Relaxed structures: Ni(001) on LiTaO3(10−10) (lithium niobate structure)

The metal film is strained to fit the substrate, and the learned potential PET-MAD placed it. DFT then relaxed the substrate's upper half and the film's two nearest planes, with the rest of the film rigid.

The substrate's slab alone (12 Li, 36 O and 12 Ta atoms), relaxed in r2SCAN+rVV10:
60
Lattice="-1.7823 4.7951 0 -12.9007 -4.7951 0 0 0 26.6746" pbc="T T F"
O -6.363 -1.895 5.5
O -14.288 -0.325 5.5
Li -4.537 -1.643 6.149
Li -12.741 0.679 6.149
O -10.917 -2.257 6.429
O -5.072 1.772 6.428
O -9.426 0.166 6.499
O -2.361 0.91 6.499
Ta -0.813 -0.091 6.781
Ta -8.908 1.935 6.781
Ta -10.369 -1.19 7.727
Ta -3.961 1.321 7.727
O -8.408 -1.944 7.792
O -2.968 3.173 7.793
O -12.737 -3.861 8.012
O -4.291 -0.567 7.999
O -11.852 0.025 8
O -7.499 1.798 8.011
Li -7.583 -0.162 8.21
Li -1.18 2.362 8.211
O -10.741 -2.365 9.244
O -5.011 1.967 9.244
O -9.138 0.026 9.415
O -2.234 1.204 9.415
Ta -11.43 -4.249 9.463
Li -8.635 -3.21 9.463
Ta -4.98 -1.851 9.463
Li -2.185 -0.812 9.463
O -13.529 -1.327 9.662
O -6.443 -0.639 9.662
O -12.709 -3.587 10.749
Li -11.621 -1.556 10.656
Li -5.149 0.78 10.656
O -7.298 1.608 10.748
O -3.984 -0.785 10.821
O -11.762 0.39 10.821
Ta -8.058 -0.265 10.881
Ta -1.607 2.13 10.881
O -8.453 -2.149 11.056
O -3.137 3.299 11.056
O -13.64 -1.356 12.328
O -6.547 -0.69 12.329
O -9.202 0.368 12.344
O -2.059 0.904 12.344
O -10.871 -2.369 12.43
O -5.112 1.886 12.43
Ta -9.126 -3.37 12.496
Ta -4.444 3.784 12.497
Li -0.189 0.141 13.166
Li -8.285 2.166 13.177
Ta -12.225 -1.641 13.455
Ta -5.662 0.451 13.455
O -8.377 -2.288 13.757
O -3.17 3.454 13.756
O -4.08 -0.506 13.858
O -11.652 0.118 13.858
Li -8.447 -0.429 14.066
Li -2.009 2.002 14.068
O -12.973 -2.924 14.506
O -7.067 0.935 14.504

The strained film alone (48 Ni atoms), relaxed in r2SCAN+rVV10:
48
Lattice="-1.7823 4.7951 0 -12.9007 -4.7951 0 0 0 26.6746" pbc="T T F"
Ni -11.178 -1.618 15.661
Ni -12.069 0.778 15.657
Ni -12.687 -3.54 15.982
Ni -8.778 -2.083 15.986
Ni -6.492 -1.244 15.996
Ni -13.58 -1.145 15.985
Ni -4.28 -0.41 16.001
Ni -9.673 0.309 15.986
Ni -2.064 0.409 15.995
Ni -7.388 1.15 15.995
Ni -5.179 1.984 15.999
Ni -2.963 2.803 15.994
Ni -12.243 -2.011 17.745
Ni -10.114 -1.221 17.745
Ni -7.977 -0.43 17.66
Ni -13.134 0.387 17.742
Ni -5.815 0.377 17.675
Ni -11.006 1.179 17.744
Ni -3.642 1.188 17.671
Ni -8.867 1.969 17.663
Ni -1.479 1.988 17.664
Ni -6.706 2.776 17.676
Ni -4.534 3.586 17.673
Ni -2.37 4.385 17.663
Ni -12.883 -3.614 19.468
Ni -10.733 -2.815 19.468
Ni -8.583 -2.016 19.468
Ni -13.774 -1.216 19.468
Ni -6.433 -1.216 19.468
Ni -11.624 -0.417 19.468
Ni -4.282 -0.417 19.468
Ni -9.474 0.382 19.468
Ni -2.132 0.382 19.468
Ni -7.324 1.181 19.468
Ni -5.174 1.98 19.468
Ni -3.024 2.78 19.468
Ni -12.254 -2.016 21.201
Ni -10.103 -1.216 21.201
Ni -7.953 -0.417 21.201
Ni -13.145 0.382 21.201
Ni -5.803 0.382 21.201
Ni -10.995 1.181 21.201
Ni -3.653 1.181 21.201
Ni -8.844 1.98 21.201
Ni -1.503 1.98 21.201
Ni -6.694 2.78 21.201
Ni -4.544 3.579 21.201
Ni -2.394 4.378 21.201

The substrate's slab alone (12 Li, 36 O and 12 Ta atoms), relaxed in r2SCAN+rVV10:
60
Lattice="-1.7823 4.7951 0 -12.9007 -4.7951 0 0 0 26.6746" pbc="T T F"
O -6.363 -1.895 5.5
O -14.288 -0.325 5.5
Li -4.537 -1.643 6.149
Li -12.741 0.679 6.149
O -10.917 -2.257 6.429
O -5.072 1.772 6.428
O -9.426 0.166 6.499
O -2.361 0.91 6.499
Ta -0.813 -0.091 6.781
Ta -8.908 1.935 6.781
Ta -10.369 -1.19 7.727
Ta -3.961 1.321 7.727
O -8.408 -1.944 7.792
O -2.968 3.173 7.793
O -12.737 -3.861 8.012
O -4.291 -0.567 7.999
O -11.852 0.025 8
O -7.499 1.798 8.011
Li -7.583 -0.162 8.21
Li -1.18 2.362 8.211
O -10.741 -2.365 9.244
O -5.011 1.967 9.244
O -9.138 0.026 9.415
O -2.234 1.204 9.415
Ta -11.43 -4.249 9.463
Li -8.635 -3.21 9.463
Ta -4.98 -1.851 9.463
Li -2.185 -0.812 9.463
O -13.529 -1.327 9.662
O -6.443 -0.639 9.662
Li -11.674 -1.57 10.706
Li -5.192 0.761 10.702
O -12.727 -3.632 10.765
O -3.986 -0.805 10.825
O -11.777 0.403 10.825
O -7.34 1.631 10.765
Ta -8.08 -0.275 10.891
Ta -1.63 2.123 10.891
O -8.395 -2.165 11.079
O -3.101 3.35 11.079
O -13.569 -1.419 12.305
O -6.535 -0.599 12.304
Li -0.165 -0.029 12.294
O -9.207 0.374 12.329
O -2.063 0.898 12.33
Li -8.379 2.31 12.291
O -5.217 1.925 12.55
Ta -9.159 -3.37 12.56
O -10.934 -2.487 12.558
Ta -4.467 3.762 12.56
Ta -12.238 -1.608 13.565
Ta -5.648 0.413 13.56
O -8.403 -2.233 13.728
O -3.15 3.402 13.729
O -4.016 -0.463 13.916
O -11.563 0.115 13.915
Li -8.424 -0.396 14.187
Li -1.97 1.998 14.19
O -13.037 -2.607 14.806
O -6.907 0.662 14.797

The strained film alone (48 Ni atoms), relaxed in r2SCAN+rVV10:
48
Lattice="-1.7823 4.7951 0 -12.9007 -4.7951 0 0 0 26.6746" pbc="T T F"
Ni -12.018 -3.117 16.875
Ni -9.868 -2.318 16.875
Ni -7.718 -1.519 16.875
Ni -12.909 -0.72 16.875
Ni -5.568 -0.72 16.875
Ni -10.759 0.079 16.875
Ni -3.418 0.079 16.875
Ni -8.609 0.878 16.875
Ni -1.268 0.878 16.875
Ni -6.459 1.678 16.875
Ni -4.309 2.477 16.875
Ni -2.159 3.276 16.875
Ni -13.539 -2.318 18.569
Ni -11.389 -1.519 18.569
Ni -9.239 -0.72 18.569
Ni -14.43 0.079 18.569
Ni -7.089 0.079 18.569
Ni -12.28 0.879 18.569
Ni -4.938 0.878 18.569
Ni -10.13 1.678 18.569
Ni -2.788 1.678 18.569
Ni -7.98 2.477 18.569
Ni -5.83 3.276 18.569
Ni -3.679 4.075 18.569
Ni -12.019 -3.118 20.348
Ni -9.869 -2.319 20.348
Ni -7.719 -1.52 20.348
Ni -12.91 -0.721 20.348
Ni -5.569 -0.721 20.348
Ni -10.76 0.078 20.348
Ni -3.418 0.078 20.348
Ni -8.61 0.878 20.348
Ni -1.268 0.878 20.348
Ni -6.46 1.677 20.348
Ni -4.31 2.476 20.348
Ni -2.159 3.275 20.348
Ni -13.54 -2.319 22.081
Ni -11.39 -1.52 22.081
Ni -9.239 -0.721 22.081
Ni -14.431 0.078 22.081
Ni -7.089 0.078 22.081
Ni -12.281 0.878 22.081
Ni -4.939 0.878 22.081
Ni -10.131 1.677 22.081
Ni -2.789 1.677 22.081
Ni -7.98 2.476 22.081
Ni -5.83 3.275 22.081
Ni -3.68 4.074 22.081
